Relaxed structures: Fm-3m HoS(100) on Fm-3m MgO(100)

5 cells of HoS(100) on 8 of MgO(100), with [031] along [001]; the film is strained by −3.0% and −3.0% in the plane and +0.6% along its normal. The learned potential PET-MAD placed the film on the substrate, for up to three pairs of terminations. DFT then relaxed up to 6 Å on each side of the interface, with the rest of the substrate held and the rest of the film rigid, and the same atoms of each slab alone.

The interface (25 Ho, 72 Mg, 72 O and 25 S atoms), relaxed in r2SCAN+rVV10:
194
Lattice="5.9181 5.9181 0 -5.9181 5.9181 0 0 0 44.8" pbc="T T F"
O 1.477 1.479 6.793
Mg -0.003 2.959 6.809
Mg 2.956 2.959 6.809
O -1.482 4.438 6.793
O 1.477 4.438 6.793
O 4.436 4.438 6.793
Mg -2.962 5.918 6.809
Mg -0.003 5.918 6.809
Mg 2.956 5.918 6.809
Mg 5.915 5.918 6.809
O -1.482 7.397 6.793
O 1.477 7.398 6.793
O 4.436 7.397 6.793
Mg -0.003 8.877 6.809
Mg 2.956 8.877 6.809
O 1.477 10.357 6.793
Mg 1.477 1.479 8.897
O -0.003 2.958 8.916
O 2.956 2.959 8.916
Mg -1.482 4.439 8.897
Mg 1.477 4.439 8.897
Mg 4.436 4.439 8.897
O -2.962 5.918 8.916
O -0.003 5.918 8.916
O 2.956 5.918 8.916
O 5.915 5.918 8.916
Mg -1.482 7.397 8.897
Mg 1.477 7.397 8.897
Mg 4.436 7.397 8.897
O -0.003 8.877 8.916
O 2.956 8.877 8.916
Mg 1.477 10.357 8.897
O 1.478 1.479 11.009
Mg -0.002 2.959 10.992
Mg 2.957 2.959 10.992
O -1.481 4.438 11.009
O 1.478 4.438 11.009
O 4.437 4.438 11.009
Mg -2.961 5.918 10.992
Mg -0.002 5.918 10.992
Mg 2.957 5.918 10.992
Mg 5.916 5.918 10.992
O -1.481 7.397 11.009
O 1.478 7.397 11.009
O 4.437 7.397 11.009
Mg -0.002 8.877 10.992
Mg 2.957 8.877 10.992
O 1.478 10.356 11.009
O 0 0 13.092
Mg -1.48 1.48 13.092
Mg 1.48 1.48 13.092
O -2.959 2.959 13.092
O 0 2.959 13.092
O 2.959 2.959 13.092
Mg -4.439 4.439 13.092
Mg -1.48 4.439 13.092
Mg 1.479 4.439 13.092
Mg 4.439 4.439 13.092
O -2.959 5.918 13.092
O 0 5.918 13.092
O 2.959 5.918 13.092
Mg -1.48 7.398 13.092
Mg 1.479 7.398 13.092
O 0 8.877 13.092
Mg 0 0 15.184
O -1.48 1.48 15.184
O 1.48 1.48 15.184
Mg -2.959 2.959 15.184
Mg 0 2.959 15.184
Mg 2.959 2.959 15.184
O -4.439 4.439 15.184
O -1.48 4.439 15.184
O 1.479 4.439 15.184
O 4.439 4.439 15.184
Mg -2.959 5.918 15.184
Mg 0 5.918 15.184
Mg 2.959 5.918 15.184
O -1.48 7.398 15.184
O 1.479 7.398 15.184
Mg 0 8.877 15.184
O 0 0 17.276
Mg -1.48 1.48 17.276
Mg 1.48 1.48 17.276
O -2.959 2.959 17.276
O 0 2.959 17.276
O 2.959 2.959 17.276
Mg -4.439 4.439 17.276
Mg -1.48 4.439 17.276
Mg 1.479 4.439 17.276
Mg 4.439 4.439 17.276
O -2.959 5.918 17.276
O 0 5.918 17.276
O 2.959 5.918 17.276
Mg -1.48 7.398 17.276
Mg 1.479 7.398 17.276
O 0 8.877 17.276
O 1.48 1.479 19.386
Mg 0.006 2.958 19.371
Mg 2.957 2.961 19.375
O -1.478 4.438 19.367
O 1.49 4.443 19.384
O 4.439 4.438 19.382
Mg -5.915 5.916 19.374
Mg -2.963 5.919 19.37
Mg 0.002 5.923 19.371
Mg 2.962 5.92 19.375
O -1.483 7.407 19.384
O 1.48 7.397 19.386
O 4.444 7.388 19.384
Mg -0.001 8.874 19.374
Mg 2.959 8.872 19.37
O 1.47 10.352 19.383
Mg -1.478 4.438 21.43
O -2.974 5.92 21.45
O 2.96 8.86 21.45
Mg -1.463 1.463 21.488
O 0.018 2.958 21.452
O 2.973 2.988 21.527
Mg 1.497 4.453 21.49
O 0.003 5.934 21.452
O 2.99 5.904 21.527
Mg -4.437 7.398 21.488
Mg -1.493 7.412 21.488
Mg 1.482 7.397 21.488
O -0.028 8.889 21.525
Mg 1.466 10.341 21.486
Mg -1.478 10.356 21.451
O -0.012 11.806 21.525
Mg -2.92 2.958 23.503
Mg 0.002 2.996 23.508
O -1.478 4.439 23.466
Mg -2.959 5.88 23.504
Mg -0.035 5.919 23.508
O -1.434 1.502 23.608
O 1.457 4.482 23.614
O -4.438 7.397 23.586
O -1.522 7.372 23.609
O 1.483 7.398 23.586
O 1.506 10.313 23.602
Mg 2.915 2.947 23.675
Mg -5.87 5.925 23.671
Mg 2.954 5.963 23.676
Mg 0.013 8.831 23.67
O -1.475 10.352 24.042
S 2.084 3.199 26.558
S -1.464 4.413 26.582
S -5.008 5.632 26.557
S 3.237 6.787 26.558
S -0.248 7.962 26.557
Ho -1.463 10.336 26.557
Ho -0.315 2.038 26.873
Ho 0.911 5.562 26.872
Ho -2.61 6.791 26.874
Ho 2.077 9.184 26.876
Ho 2.082 3.23 29.377
Ho -1.463 4.415 29.39
Ho -5.007 5.598 29.377
Ho 3.271 6.788 29.377
Ho -0.279 7.959 29.376
S -1.463 10.333 29.387
S -0.28 2.044 29.492
S 0.908 5.597 29.491
S -2.645 6.785 29.492
S 2.085 9.15 29.493
Ho -0.278 2.047 32.179
S 2.089 3.23 32.179
S -1.462 4.414 32.179
S -5.013 5.598 32.179
Ho 0.905 5.598 32.179
Ho -2.646 6.781 32.179
S 3.273 6.781 32.179
S -0.278 7.965 32.179
Ho 2.089 9.148 32.179
Ho -1.462 10.332 32.179
S -0.279 2.047 34.893
S 0.905 5.597 34.893
S -2.646 6.781 34.893
S 2.088 9.148 34.893
S -1.463 10.332 34.893
Ho 2.089 3.23 35.002
Ho -1.462 4.413 35.002
Ho -5.013 5.597 35.002
Ho 3.272 6.78 35.002
Ho -0.279 7.964 35.002
Ho -0.279 2.047 37.543
Ho 0.905 5.598 37.543
Ho -2.646 6.782 37.543
Ho 2.088 9.149 37.543
Ho -1.463 10.332 37.543
S 2.088 3.231 37.927
S -1.463 4.414 37.927
S -5.014 5.598 37.927
S 3.272 6.781 37.927
S -0.279 7.965 37.927

The strained slab of Fm-3m HoS(100) alone (25 Ho and 25 S atoms), relaxed in r2SCAN+rVV10:
50
Lattice="5.9181 5.9181 0 -5.9181 5.9181 0 0 0 25.6" pbc="T T F"
S 2.091 3.229 7.111
S -1.46 4.413 7.111
S -5.011 5.597 7.111
S 3.274 6.78 7.111
S -0.277 7.964 7.111
Ho -0.277 2.046 7.517
Ho 0.907 5.597 7.517
Ho -2.644 6.78 7.517
Ho 2.091 9.148 7.517
Ho -1.46 10.331 7.517
Ho 2.09 3.229 9.985
Ho -1.46 4.413 9.984
Ho -5.011 5.596 9.985
Ho 3.274 6.78 9.985
Ho -0.277 7.964 9.985
S -0.277 2.046 10.126
S 0.907 5.597 10.126
S -2.644 6.78 10.126
S 2.091 9.147 10.126
S -1.46 10.331 10.126
Ho -0.277 2.046 12.805
S 2.09 3.229 12.805
S -1.461 4.413 12.805
S -5.011 5.597 12.805
Ho 0.907 5.597 12.805
Ho -2.644 6.78 12.805
S 3.274 6.78 12.805
S -0.277 7.964 12.805
Ho 2.09 9.148 12.805
Ho -1.461 10.331 12.805
S -0.278 2.046 15.52
S 0.906 5.596 15.52
S -2.645 6.78 15.52
S 2.09 9.147 15.52
S -1.461 10.331 15.52
Ho 2.09 3.229 15.629
Ho -1.461 4.412 15.629
Ho -5.012 5.596 15.629
Ho 3.274 6.78 15.629
Ho -0.277 7.963 15.629
Ho -0.278 2.046 18.17
Ho 0.906 5.597 18.17
Ho -2.645 6.781 18.17
Ho 2.09 9.148 18.17
Ho -1.461 10.332 18.17
S 2.089 3.23 18.553
S -1.461 4.413 18.553
S -5.012 5.597 18.553
S 3.273 6.781 18.553
S -0.278 7.964 18.553
